Relaxed point defects in MgCdZn2O4 (I-42m)

Each is one defect in a periodic cell, named by the atoms that it adds and removes. Nearby atoms may have rearranged, and its site needn't be the most stable one. Unless it was free, the lattice is the bulk crystal's, which may come from another functional.

One interstitial Cd atom (Cd11Mg10O40Zn20, charge +2), loosely relaxed in r2SCAN:
81
Lattice="-4.715 0 9.1932 -9.43 4.715 0 -7.0725 -7.0725 -4.5966" pbc="T T T"
O -15.363 -1.254 -3.369
O -12.851 -3.451 -3.347
Zn -11.732 -0.239 -2.356
Zn -11.79 -4.709 -2.259
Zn -7.031 -4.744 -2.282
Zn -9.384 -2.426 -2.272
Zn -14.104 -2.333 -2.305
O -10.329 0.929 -1.367
Cd -11.772 2.345 -1.333
O -10.489 -3.667 -1.194
O -15.124 -3.583 -1.171
O -5.775 -3.64 -1.2
O -13.025 -1.089 -1.187
O -8.321 -1.123 -1.219
O -8.296 -5.726 -1.122
Mg -14.082 -4.7 0.011
Cd -16.489 -2.382 0.031
Cd -11.764 -2.399 0.03
Cd -7.085 -2.398 0.028
Mg -14.158 -0.043 0.003
Mg -9.373 -0.048 0.028
Mg -4.752 0.023 0.03
Cd -7.042 2.364 0.018
Mg -9.42 -4.693 0.076
O -10.505 -5.828 1.234
O -15.223 -1.103 1.245
O -10.466 -1.113 1.243
O -5.8 -1.097 1.237
O -8.316 1.064 1.235
O -3.647 1.088 1.234
O -13.026 -3.668 1.265
O -8.328 -3.648 1.293
O -13.202 0.938 1.389
Cd -11.797 2.387 1.361
O -10.351 3.81 1.39
Zn -11.736 -4.721 2.326
Zn -18.836 -2.355 2.305
Zn -14.176 -2.418 2.282
Zn -16.5 -0.055 2.322
Zn -7.053 -0.01 2.33
Zn -9.39 -2.377 2.351
Zn -4.942 -2.391 2.397
Zn -11.786 -0.229 2.358
Zn -2.354 0.246 2.399
Zn -9.19 2.383 2.354
O -10.721 1.316 3.227
O -15.45 -3.503 3.336
O -3.425 -1.298 3.287
O -12.856 -5.985 3.385
O -10.661 -3.463 3.408
O -12.903 -1.39 3.398
O -17.576 -1.31 3.405
O -8.132 -1.27 3.416
O -5.967 1.242 3.405
O -15.504 1.224 3.488
Cd -9.469 0.024 4.545
Mg -11.753 2.356 4.548
Mg -11.733 -7.027 4.589
Cd -14.152 -4.699 4.6
Cd -9.354 -4.7 4.63
Mg -16.495 -2.434 4.571
Mg -11.808 -2.436 4.596
Cd -14.135 -0.062 4.598
Cd -4.699 -0.035 4.623
Mg -7.1 -2.348 4.66
O -10.77 -1.25 5.73
O -12.793 1.233 5.721
O -8.204 1.331 5.732
O -12.837 -3.5 5.847
O -15.366 -1.411 5.777
O -10.74 3.424 5.802
O -5.999 -1.298 5.929
O -8.109 -3.417 5.974
Zn -9.646 -2.343 6.835
Zn -7.079 0.222 6.829
Zn -13.906 2.347 6.821
Zn -11.799 -0.022 6.9
Zn -9.487 2.329 6.881
O -8.485 -0.934 7.832
O -10.545 1.064 7.97
O -13.045 3.634 7.985

One interstitial Zn atom (Cd10Mg10O40Zn21, charge +2), loosely relaxed in r2SCAN:
81
Lattice="-4.715 0 9.1932 -9.43 4.715 0 -7.0725 -7.0725 -4.5966" pbc="T T T"
O -12.872 -3.444 -3.372
O -15.44 -1.318 -3.368
Zn -11.768 -0.12 -2.357
Zn -11.802 -4.702 -2.299
Zn -7.032 -4.723 -2.296
Zn -9.405 -2.414 -2.296
Zn -14.111 -2.33 -2.309
O -10.414 0.97 -1.312
O -8.297 -5.778 -1.172
O -10.483 -3.689 -1.226
O -15.171 -3.593 -1.192
O -5.758 -3.639 -1.224
O -13.035 -1.087 -1.202
O -8.332 -1.121 -1.243
Cd -11.8 2.337 -0.631
Mg -14.099 -4.704 0.002
Mg -9.412 -4.718 0.039
Cd -11.758 -2.407 -0.023
Cd -7.085 -2.398 -0.021
Mg -14.108 0.008 -0.004
Mg -9.382 -0.046 -0.009
Mg -4.736 0.017 -0.014
Cd -7.042 2.364 -0.038
Cd -16.457 -2.343 0.062
O -10.501 -5.825 1.22
O -13.03 -3.653 1.239
O -8.319 -3.659 1.249
O -10.45 -1.132 1.208
O -5.805 -1.079 1.196
O -15.167 -1.042 1.246
O -12.992 1.133 1.205
O -8.311 1.052 1.2
O -3.654 1.096 1.196
O -10.551 3.581 1.199
Zn -11.778 2.369 2
Zn -11.754 -4.729 2.313
Zn -14.151 -2.397 2.276
Zn -9.387 -2.403 2.325
Zn -4.948 -2.377 2.31
Zn -18.859 -2.349 2.33
Zn -11.752 -0.241 2.293
Zn -16.505 -0.044 2.318
Zn -7.058 -0.014 2.313
Zn -2.358 0.244 2.315
Zn -9.176 2.371 2.289
O -15.427 -3.454 3.348
O -10.727 1.322 3.309
O -12.826 3.397 3.33
O -12.868 -6.007 3.365
O -10.682 -3.459 3.385
O -17.582 -1.29 3.398
O -12.879 -1.33 3.379
O -8.127 -1.291 3.386
O -15.45 1.236 3.435
O -5.978 1.257 3.373
Cd -14.134 -4.696 4.565
Cd -9.421 -4.733 4.631
Mg -16.499 -2.396 4.581
Mg -11.794 -2.408 4.591
Mg -7.088 -2.376 4.645
Cd -14.133 -0.048 4.622
Cd -9.421 -0.01 4.575
Cd -4.72 -0.008 4.617
Mg -11.755 2.361 4.702
O -12.841 -3.483 5.826
O -15.395 -1.361 5.803
O -10.734 -1.267 5.755
O -12.84 1.241 5.803
O -8.172 1.307 5.757
O -10.692 3.462 5.849
O -8.137 -3.452 5.889
O -5.99 -1.294 5.852
Zn -9.515 -2.357 6.826
Zn -7.069 0.089 6.827
Zn -11.782 -0.033 6.899
Zn -14.069 2.343 6.851
Zn -9.426 2.343 6.896
O -8.434 -0.989 7.857
O -10.519 1.071 7.942
O -13.079 3.621 7.968
Mg -14.155 4.7 9.179

O in place of one Mg atom (Cd10Mg9O41Zn20, charge +2), loosely relaxed in r2SCAN:
80
Lattice="-4.715 0 9.1932 -9.43 4.715 0 -7.0725 -7.0725 -4.5966" pbc="T T T"
O -16.379 -2.378 -4.569
O -15.613 -1.659 -3.85
O -12.831 -3.469 -3.408
Zn -11.747 -4.743 -2.292
Zn -9.466 -2.312 -2.296
Zn -11.789 0.015 -2.307
Zn -7.307 -4.468 -2.113
Zn -13.952 -2.573 -2.149
O -5.816 -3.646 -1.254
O -13.107 -1.094 -1.276
O -8.352 -5.78 -1.209
O -15.217 -3.646 -1.2
O -10.507 -3.624 -1.226
O -8.35 -1.083 -1.219
O -3.642 -1.088 -1.227
O -10.524 1.082 -1.212
Mg -9.449 -4.695 0.023
Cd -16.501 -2.357 0.021
Cd -11.766 -2.329 0.014
Mg -14.143 0.008 -0.021
Mg -9.426 0.005 0.003
Mg -4.709 0.004 -0.001
Cd -7.082 2.334 0.01
Cd -11.749 2.411 0.011
Cd -7.066 -2.314 0.05
O -10.501 -5.805 1.216
O -13.049 -3.623 1.219
O -8.348 -3.635 1.236
O -15.206 -1.077 1.207
O -10.506 -1.063 1.233
O -5.773 -1.059 1.244
O -13.055 1.101 1.185
O -8.347 1.077 1.237
O -3.608 1.075 1.215
O -10.514 3.611 1.365
Zn -11.762 -4.704 2.256
Zn -4.697 -2.36 2.292
Zn -18.831 -2.316 2.275
Zn -14.133 -2.348 2.297
Zn -9.429 -2.338 2.293
Zn -16.462 0.01 2.274
Zn -11.798 0.023 2.285
Zn -7.06 0.001 2.32
Zn -2.379 0.021 2.323
Zn -9.409 2.309 2.336
O -12.884 -5.975 3.24
O -15.399 -3.443 3.363
O -10.731 -3.434 3.37
O -17.562 -1.285 3.368
O -8.156 -1.277 3.374
O -3.422 -1.27 3.372
O -12.87 -1.249 3.359
O -15.411 1.283 3.362
O -10.717 1.283 3.388
O -5.985 1.296 3.376
Cd -9.368 -4.649 4.478
Cd -14.122 -4.758 4.554
Mg -16.467 -2.358 4.585
Mg -7.074 -2.366 4.581
Mg -11.801 -2.328 4.58
Cd -14.131 0.023 4.604
Cd -9.438 -0.008 4.6
Cd -4.728 -0.011 4.6
Mg -7.059 2.332 4.635
Mg -11.788 2.365 4.614
O -8.182 -3.45 5.808
O -12.912 -3.41 5.777
O -15.435 -1.252 5.815
O -10.726 -1.274 5.823
O -6.003 -1.299 5.815
O -8.155 1.269 5.844
O -10.715 3.447 5.847
O -12.872 1.313 5.862
Zn -9.439 -2.338 6.88
Zn -11.787 0.003 6.903
Zn -7.099 -0.044 6.872
Zn -14.194 2.34 6.891
Zn -9.429 2.36 6.913
O -13.05 3.649 7.935
O -10.513 1.087 7.975

O in place of one Mg atom (Cd10Mg9O41Zn20, charge -2), relaxed in r2SCAN:
80
Lattice="-4.715 0 9.1932 -9.43 4.715 0 -7.0725 -7.0725 -4.5966" pbc="T T T"
O -15.321 -1.955 -4.131
O -12.789 -3.486 -3.352
O -15.265 -1.132 -2.821
Zn -11.775 -4.774 -2.27
Zn -9.481 -2.315 -2.329
Zn -11.83 0.022 -2.337
Zn -7.213 -4.611 -2.242
Zn -13.977 -2.467 -2.17
O -8.427 -5.751 -1.196
O -15.139 -3.727 -1.203
O -10.516 -3.608 -1.237
O -5.849 -3.601 -1.175
O -12.975 -1.063 -1.159
O -8.395 -1.06 -1.237
O -3.725 -1.111 -1.232
O -10.559 1.076 -1.245
Cd -16.459 -2.348 -0.171
Mg -9.461 -4.668 0.007
Cd -7.099 -2.286 0.02
Mg -14.125 0.031 -0.026
Mg -4.766 0.041 -0.02
Mg -9.436 0.055 -0.013
Cd -11.697 2.504 -0.003
Cd -7.294 2.656 0.008
Cd -11.75 -2.362 0.066
O -10.489 -5.743 1.216
O -13.059 -3.64 1.208
O -8.367 -3.604 1.216
O -15.198 -1.098 1.151
O -10.484 -1.036 1.225
O -5.799 -1.049 1.232
O -3.652 1.05 1.232
O -13.064 1.13 1.186
O -8.332 1.107 1.208
O -10.613 3.549 1.459
Zn -18.794 -2.356 2.205
Zn -16.484 -0.021 2.202
Zn -11.804 -4.768 2.336
Zn -14.179 -2.402 2.265
Zn -9.455 -2.34 2.298
Zn -4.702 -2.33 2.287
Zn -11.812 0.042 2.26
Zn -7.067 0.049 2.297
Zn -2.405 -0.018 2.348
Zn -9.427 2.349 2.327
O -12.984 -5.986 3.178
O -17.488 -1.314 3.281
O -12.87 -1.303 3.299
O -8.168 -1.263 3.337
O -15.458 1.273 3.297
O -15.401 -3.48 3.38
O -10.725 -3.423 3.367
O -10.73 1.228 3.393
O -5.963 1.233 3.436
O -3.516 -1.283 3.459
Cd -9.501 -4.861 4.473
Mg -7.154 -2.423 4.524
Cd -14.185 -0.036 4.488
Cd -14.083 -4.853 4.565
Mg -16.496 -2.401 4.57
Mg -11.822 -2.351 4.574
Cd -9.47 -0.041 4.605
Mg -11.792 2.345 4.602
Mg -7.061 2.286 4.662
Cd -4.74 -0.039 4.764
O -8.254 -3.508 5.735
O -12.89 1.169 5.714
O -10.605 3.438 5.696
O -12.93 -3.41 5.786
O -6.121 -1.382 5.773
O -15.462 -1.257 5.775
O -10.763 -1.302 5.838
O -8.221 1.236 5.813
Zn -14.204 2.276 6.797
Zn -9.468 -2.406 6.873
Zn -7.124 -0.069 6.885
Zn -11.798 0.052 6.913
Zn -9.47 2.354 6.901
O -12.964 3.485 7.522
O -10.592 1.152 8.015

O in place of one Mg atom (Cd10Mg9O41Zn20, charge +1, atomic moments summing to 0.9 μB), loosely relaxed in r2SCAN:
80
Lattice="-4.715 0 9.1932 -9.43 4.715 0 -7.0725 -7.0725 -4.5966" pbc="T T T"
O -16.486 -2.358 -4.008
O -12.869 -3.456 -3.405
O -15.638 -1.494 -3.183
Zn -11.787 -4.722 -2.31
Zn -9.452 -2.329 -2.329
Zn -11.797 0.019 -2.312
Zn -7.21 -4.596 -2.214
Zn -14.036 -2.49 -2.197
O -10.519 -3.616 -1.255
O -13.098 -1.07 -1.254
O -8.371 -5.752 -1.166
O -5.814 -3.648 -1.248
O -8.355 -1.082 -1.246
O -3.624 -1.113 -1.206
O -10.521 1.093 -1.215
O -15.173 -3.663 -1.145
Cd -7.116 2.401 -0.071
Mg -9.461 -4.658 0.017
Cd -16.468 -2.323 0.005
Cd -11.775 -2.326 -0.014
Cd -7.079 -2.337 0.011
Mg -14.126 0.042 -0.004
Mg -9.416 0.001 -0.013
Mg -4.72 0.003 -0.022
Cd -11.667 2.467 0.017
O -10.511 -5.789 1.177
O -13.041 -3.603 1.214
O -8.356 -3.621 1.233
O -10.494 -1.073 1.215
O -5.777 -1.078 1.213
O -15.197 -1.04 1.227
O -8.314 1.075 1.199
O -3.629 1.092 1.188
O -12.998 1.153 1.168
O -10.283 3.848 1.412
Zn -18.849 -2.338 2.234
Zn -11.762 -4.713 2.262
Zn -14.138 -2.351 2.291
Zn -9.447 -2.36 2.305
Zn -4.704 -2.357 2.282
Zn -16.518 -0.003 2.295
Zn -11.78 0.018 2.261
Zn -7.043 -0.013 2.304
Zn -2.451 0.144 2.4
Zn -9.266 2.268 2.395
O -12.949 -5.948 3.151
O -12.838 -1.262 3.338
O -3.408 -1.265 3.34
O -15.422 1.28 3.336
O -10.69 1.314 3.319
O -10.708 -3.473 3.395
O -15.417 -3.431 3.354
O -17.612 -1.283 3.378
O -8.167 -1.273 3.352
O -5.971 1.267 3.379
Cd -14.105 -4.76 4.524
Cd -9.531 -4.83 4.607
Mg -16.497 -2.363 4.578
Mg -7.131 -2.414 4.551
Mg -11.79 -2.35 4.578
Cd -14.153 -0.012 4.551
Cd -9.458 -0.014 4.58
Cd -4.735 -0.046 4.631
Mg -11.769 2.365 4.576
Mg -7.025 2.314 4.656
O -8.23 -3.507 5.774
O -12.897 -3.429 5.777
O -6.051 -1.352 5.77
O -15.447 -1.257 5.803
O -10.711 -1.292 5.818
O -12.854 1.251 5.764
O -8.177 1.25 5.81
O -10.676 3.446 5.78
Zn -7.099 -0.063 6.846
Zn -14.169 2.317 6.822
Zn -9.429 -2.364 6.883
Zn -11.784 0.004 6.882
Zn -9.43 2.362 6.883
O -13.002 3.549 7.734
O -10.509 1.082 7.952

O in place of one Mg atom (Cd10Mg9O41Zn20, charge -1, atomic moments summing to 0.9 μB), loosely relaxed in r2SCAN:
80
Lattice="-4.715 0 9.1932 -9.43 4.715 0 -7.0725 -7.0725 -4.5966" pbc="T T T"
O -15.887 -2.235 -3.956
O -12.84 -3.458 -3.377
O -15.301 -1.225 -3.1
Zn -11.784 -4.744 -2.293
Zn -9.453 -2.325 -2.335
Zn -11.797 0.022 -2.319
Zn -7.182 -4.603 -2.246
Zn -13.983 -2.475 -2.148
O -10.508 -3.612 -1.255
O -8.363 -5.758 -1.218
O -15.171 -3.675 -1.191
O -5.816 -3.635 -1.219
O -13.028 -1.053 -1.195
O -8.37 -1.078 -1.233
O -3.685 -1.098 -1.229
O -10.531 1.077 -1.238
Cd -16.481 -2.351 -0.066
Mg -9.437 -4.675 -0.02
Cd -11.745 -2.343 0.02
Cd -7.072 -2.316 0.01
Mg -14.124 0.035 0.001
Mg -9.423 0.033 -0.01
Mg -4.74 0.024 -0.01
Cd -11.678 2.494 -0.009
Cd -7.218 2.511 -0.026
O -10.481 -5.749 1.185
O -13.06 -3.601 1.177
O -8.355 -3.618 1.21
O -15.212 -1.075 1.19
O -10.487 -1.051 1.22
O -5.793 -1.066 1.229
O -13.041 1.138 1.183
O -8.332 1.083 1.226
O -3.645 1.074 1.227
O -10.588 3.568 1.464
Zn -18.85 -2.362 2.222
Zn -16.507 -0.02 2.249
Zn -11.797 -4.737 2.277
Zn -14.166 -2.391 2.274
Zn -9.44 -2.347 2.284
Zn -4.698 -2.344 2.292
Zn -11.8 0.036 2.263
Zn -7.062 0.017 2.308
Zn -2.403 0.014 2.341
Zn -9.401 2.337 2.332
O -12.976 -5.938 3.139
O -17.574 -1.298 3.347
O -12.867 -1.288 3.311
O -8.164 -1.283 3.348
O -15.446 1.264 3.319
O -15.414 -3.458 3.373
O -10.722 -3.436 3.358
O -3.495 -1.269 3.432
O -10.723 1.243 3.384
O -5.979 1.263 3.405
Cd -14.082 -4.836 4.546
Cd -9.473 -4.769 4.502
Mg -7.121 -2.409 4.544
Cd -14.159 -0.018 4.526
Mg -16.495 -2.385 4.576
Mg -11.814 -2.35 4.564
Cd -9.465 -0.038 4.589
Mg -7.069 2.311 4.649
Mg -11.789 2.353 4.59
Cd -4.746 -0.018 4.71
O -10.651 3.437 5.749
O -8.218 -3.49 5.767
O -12.906 -3.424 5.776
O -6.08 -1.357 5.776
O -15.449 -1.26 5.787
O -10.743 -1.31 5.827
O -12.873 1.208 5.75
O -8.223 1.251 5.796
Zn -14.175 2.321 6.827
Zn -9.441 -2.375 6.882
Zn -11.789 0.024 6.898
Zn -7.108 -0.045 6.865
Zn -9.455 2.35 6.904
O -13 3.541 7.673
O -10.56 1.112 8

O in place of one Cd atom (Cd9Mg10O41Zn20, charge +2), loosely relaxed in r2SCAN:
80
Lattice="-4.715 0 9.1932 -9.43 4.715 0 -7.0725 -7.0725 -4.5966" pbc="T T T"
O -15.415 -1.282 -3.408
O -12.878 -3.414 -3.333
Zn -13.982 -2.102 -2.465
Zn -7.073 -4.752 -2.274
Zn -11.78 -4.706 -2.276
Zn -9.39 -2.37 -2.289
Zn -11.722 0.037 -2.286
O -8.332 -5.831 -1.264
O -10.447 -3.682 -1.224
O -5.792 -3.66 -1.247
O -12.998 -1.073 -1.192
O -8.326 -1.072 -1.228
O -3.672 -1.077 -1.244
O -10.467 1.121 -1.212
O -15.541 -3.263 -0.712
Mg -9.375 -4.765 0.025
O -16.288 -2.522 0.032
Cd -11.711 -2.388 0.012
Cd -7.052 -2.367 -0.002
Mg -14.169 -0.037 -0.034
Mg -9.4 0.006 -0.01
Mg -4.724 0.007 0.004
Cd -11.864 2.33 -0.046
Cd -7.064 2.383 -0.013
Mg -14.153 -4.707 0.123
O -10.512 -5.82 1.204
O -8.325 -3.655 1.234
O -13.039 -3.619 1.239
O -15.248 -1.181 1.189
O -10.485 -1.057 1.226
O -5.812 -1.055 1.238
O -13.116 1.037 1.222
O -8.359 1.136 1.249
O -10.533 3.642 1.176
O -3.648 1.077 1.255
Zn -9.682 2.222 2.115
Zn -18.817 -2.345 2.246
Zn -11.77 -4.744 2.297
Zn -14.162 -2.404 2.319
Zn -9.413 -2.36 2.286
Zn -4.745 -2.367 2.287
Zn -16.505 -0.06 2.276
Zn -11.832 -0.051 2.284
Zn -7.085 0.011 2.314
Zn -2.351 -0.003 2.315
O -12.878 -6.011 3.342
O -10.717 -3.429 3.34
O -3.468 -1.269 3.341
O -15.43 1.219 3.342
O -15.425 -3.467 3.396
O -17.57 -1.305 3.379
O -12.908 -1.301 3.372
O -8.143 -1.286 3.365
O -10.746 1.248 3.368
O -6.093 1.388 3.369
Cd -9.413 -4.674 4.538
Cd -4.762 0.039 4.54
Mg -11.778 2.402 4.549
Cd -14.135 -4.748 4.605
Mg -16.469 -2.357 4.611
Mg -11.801 -2.379 4.587
Mg -7.065 -2.384 4.575
Cd -14.118 0.023 4.628
Cd -9.438 -0.031 4.59
O -12.85 -3.475 5.833
O -8.133 -3.456 5.826
O -15.393 -1.281 5.848
O -10.727 -1.291 5.806
O -5.99 -1.28 5.786
O -12.815 1.327 5.817
O -8.184 1.263 5.83
O -10.64 3.461 5.786
Zn -9.443 -2.373 6.866
Zn -11.77 0.002 6.885
Zn -7.086 -0.033 6.879
Zn -14.126 2.389 6.871
Zn -9.431 2.365 6.896
O -13.02 3.66 7.923
O -10.51 1.101 7.967
Mg -4.705 -0.005 9.148

O in place of one Cd atom (Cd9Mg10O41Zn20, charge -2), loosely relaxed in r2SCAN:
80
Lattice="-4.715 0 9.1932 -9.43 4.715 0 -7.0725 -7.0725 -4.5966" pbc="T T T"
Mg -16.507 -2.357 -4.559
O -15.415 -1.256 -3.377
O -12.84 -3.377 -3.309
Zn -9.443 -2.388 -2.293
Zn -14.092 -2.209 -2.264
Zn -11.73 0.062 -2.336
Zn -7.102 -4.785 -2.213
Zn -11.794 -4.712 -2.246
O -8.446 -5.735 -1.276
O -10.531 -3.611 -1.168
O -5.801 -3.617 -1.234
O -8.361 -1.093 -1.245
O -3.688 -1.028 -1.244
O -12.967 -0.937 -1.208
O -10.471 1.123 -1.238
O -15.047 -2.972 -0.701
Cd -11.86 2.348 -0.088
Mg -9.404 -4.736 0.026
Mg -14.185 -4.646 0.025
Cd -11.881 -2.374 0.021
Cd -7.086 -2.356 0.007
Mg -14.205 -0.027 0.005
Mg -9.466 -0.043 -0.042
Mg -4.755 0.029 0.011
Cd -7.092 2.4 0.114
O -10.55 -1.084 1.207
O -5.832 -1.053 1.233
O -8.404 1.001 1.18
O -13.1 1.113 1.196
O -3.688 1.08 1.245
O -10.606 3.63 1.161
O -10.486 -5.776 1.29
O -13.042 -3.681 1.307
O -8.373 -3.602 1.251
O -15.159 -0.993 1.33
Zn -14.249 -2.386 2.243
Zn -9.69 2.227 2.164
Zn -18.774 -2.375 2.279
Zn -9.449 -2.322 2.305
Zn -4.746 -2.342 2.295
Zn -11.898 -0.057 2.26
Zn -16.506 -0.037 2.255
Zn -7.087 0.063 2.334
Zn -11.765 -4.719 2.361
Zn -2.341 0.02 2.361
O -8.074 2.891 2.938
O -12.872 -5.991 3.419
O -15.434 -3.471 3.427
O -10.698 -3.403 3.411
O -17.576 -1.257 3.421
O -12.894 -1.33 3.375
O -3.467 -1.285 3.369
O -8.18 -1.231 3.394
O -10.84 1.208 3.361
O -15.47 1.33 3.381
O -5.964 1.265 3.454
Cd -14.164 0.009 4.516
Cd -9.417 -4.689 4.608
Mg -16.491 -2.349 4.612
Mg -11.805 -2.345 4.618
Mg -7.078 -2.297 4.606
Cd -4.663 0.016 4.648
Cd -9.46 0.067 4.605
Mg -11.789 2.392 4.6
Cd -14.152 -4.722 4.664
O -12.851 -3.432 5.841
O -8.148 -3.379 5.825
O -15.401 -1.261 5.815
O -10.734 -1.236 5.823
O -12.911 1.273 5.785
O -8.169 1.302 5.84
O -5.998 -1.244 5.854
O -10.786 3.372 5.875
Zn -9.468 -2.331 6.886
Zn -11.815 0.056 6.905
Zn -7.081 0.052 6.909
Zn -14.09 2.408 6.9
Zn -9.479 2.424 6.872
O -10.563 1.108 8.014
O -13.057 3.659 8.019

O in place of one Cd atom (Cd9Mg10O41Zn20, charge +1, atomic moments summing to 0.9 μB), loosely relaxed in r2SCAN:
80
Lattice="-4.715 0 9.1932 -9.43 4.715 0 -7.0725 -7.0725 -4.5966" pbc="T T T"
O -15.413 -1.276 -3.404
O -12.882 -3.416 -3.34
Zn -14.003 -2.13 -2.437
Zn -11.768 -4.705 -2.285
Zn -9.401 -2.37 -2.283
Zn -11.742 0.034 -2.293
Zn -7.076 -4.757 -2.243
O -8.322 -5.835 -1.25
O -10.469 -3.668 -1.212
O -5.773 -3.648 -1.235
O -13.014 -1.059 -1.194
O -8.337 -1.063 -1.224
O -10.476 1.115 -1.218
O -15.421 -3.424 -1.015
O -16.208 -2.747 -0.197
Mg -9.358 -4.777 -0.006
Cd -11.733 -2.379 0.014
Cd -7.068 -2.375 -0.007
Mg -14.174 -0.035 0
Mg -9.414 0.004 -0.009
Mg -4.723 0.004 0.012
Cd -11.858 2.347 -0.048
Cd -7.075 2.381 0.002
Mg -14.124 -4.721 0.094
O -10.512 -5.798 1.21
O -13.055 -3.619 1.235
O -8.345 -3.649 1.232
O -15.204 -1.102 1.248
O -5.816 -1.062 1.229
O -10.493 -1.05 1.232
O -13.088 1.065 1.219
O -8.362 1.118 1.244
O -3.655 1.074 1.242
O -10.528 3.64 1.172
Zn -9.66 2.229 2.124
Zn -11.774 -4.708 2.3
Zn -14.178 -2.367 2.292
Zn -9.414 -2.357 2.28
Zn -4.744 -2.368 2.283
Zn -18.858 -2.302 2.299
Zn -16.493 -0.055 2.251
Zn -11.84 -0.045 2.287
Zn -7.081 0.005 2.309
Zn -2.331 0.019 2.328
O -3.463 -1.27 3.34
O -12.864 -5.991 3.353
O -15.414 -3.462 3.405
O -10.713 -3.413 3.356
O -17.575 -1.293 3.387
O -12.887 -1.298 3.388
O -8.148 -1.275 3.367
O -15.437 1.256 3.359
O -10.739 1.255 3.373
O -6.067 1.36 3.362
Cd -4.735 0.036 4.546
Mg -11.82 2.365 4.528
Mg -11.784 -7.064 4.569
Cd -14.115 -4.731 4.642
Cd -9.413 -4.663 4.559
Mg -16.477 -2.358 4.606
Mg -11.795 -2.366 4.604
Mg -7.069 -2.361 4.581
Cd -14.147 0.007 4.604
Cd -9.436 -0.022 4.592
O -12.838 -3.446 5.847
O -8.134 -3.427 5.832
O -15.413 -1.285 5.848
O -10.722 -1.274 5.819
O -5.992 -1.26 5.791
O -12.84 1.321 5.819
O -8.175 1.283 5.818
O -10.785 3.329 5.938
Zn -9.444 -2.355 6.885
Zn -11.784 0.008 6.889
Zn -7.065 -0.001 6.887
Zn -14.148 2.388 6.871
Zn -9.384 2.336 6.951
O -8.377 -1.046 7.943
O -13.043 3.657 7.938
O -10.516 1.093 7.978

O in place of one Cd atom (Cd9Mg10O41Zn20, charge -1, atomic moments summing to 0.9 μB), loosely relaxed in r2SCAN:
80
Lattice="-4.715 0 9.1932 -9.43 4.715 0 -7.0725 -7.0725 -4.5966" pbc="T T T"
O -15.412 -1.227 -3.422
O -12.886 -3.404 -3.349
Zn -14.021 -2.115 -2.43
Zn -11.809 -4.7 -2.254
Zn -9.439 -2.364 -2.284
Zn -11.722 0.062 -2.323
Zn -7.102 -4.762 -2.239
O -8.4 -5.754 -1.277
O -10.535 -3.617 -1.19
O -5.79 -3.634 -1.238
O -8.356 -1.075 -1.218
O -3.67 -1.072 -1.207
O -12.98 -0.983 -1.22
O -10.461 1.125 -1.232
O -14.846 -3.012 -0.833
Mg -9.396 -4.744 -0.007
Cd -11.835 -2.369 0.037
Cd -7.075 -2.373 -0.004
Mg -14.197 -0.042 -0.002
Mg -9.429 0.006 -0.01
Mg -4.743 0.007 0.021
Cd -11.84 2.325 -0.039
Cd -7.07 2.392 -0.03
Mg -14.174 -4.697 0.157
O -10.509 -5.784 1.233
O -8.371 -3.621 1.239
O -10.52 -1.058 1.21
O -5.844 -1.055 1.244
O -13.107 1.084 1.21
O -8.382 1.13 1.224
O -10.56 3.657 1.158
O -13.033 -3.654 1.324
O -15.176 -1.059 1.288
O -3.699 1.082 1.261
Zn -18.789 -2.361 2.221
Zn -16.502 -0.058 2.229
Zn -9.672 2.273 2.154
Zn -11.756 -4.726 2.345
Zn -14.225 -2.382 2.287
Zn -4.749 -2.354 2.295
Zn -9.441 -2.332 2.292
Zn -11.871 -0.054 2.279
Zn -7.108 0.041 2.316
Zn -2.331 0.029 2.356
O -10.804 1.219 3.349
O -12.869 -5.983 3.405
O -15.428 -3.481 3.427
O -10.707 -3.396 3.383
O -17.581 -1.277 3.389
O -12.894 -1.312 3.382
O -3.469 -1.274 3.356
O -8.185 -1.234 3.384
O -15.476 1.297 3.355
O -6.082 1.353 3.413
O -8.738 3.058 3.738
Cd -14.169 0.015 4.54
Mg -11.777 -7.056 4.591
Cd -9.391 -4.654 4.554
Mg -16.491 -2.355 4.594
Mg -11.802 -2.346 4.613
Mg -7.078 -2.315 4.585
Cd -4.721 0.048 4.569
Cd -9.451 0.064 4.621
Mg -11.776 2.397 4.584
Cd -14.145 -4.732 4.675
O -12.859 -3.415 5.844
O -8.134 -3.392 5.826
O -15.418 -1.269 5.818
O -10.718 -1.256 5.823
O -5.982 -1.252 5.812
O -12.888 1.276 5.782
O -8.148 1.231 5.918
O -10.752 3.36 5.879
Zn -9.45 -2.343 6.893
Zn -11.814 0.024 6.886
Zn -7.054 -0.019 6.948
Zn -14.1 2.4 6.871
Zn -9.452 2.388 6.884
O -10.539 1.063 7.99
O -13.059 3.676 7.961
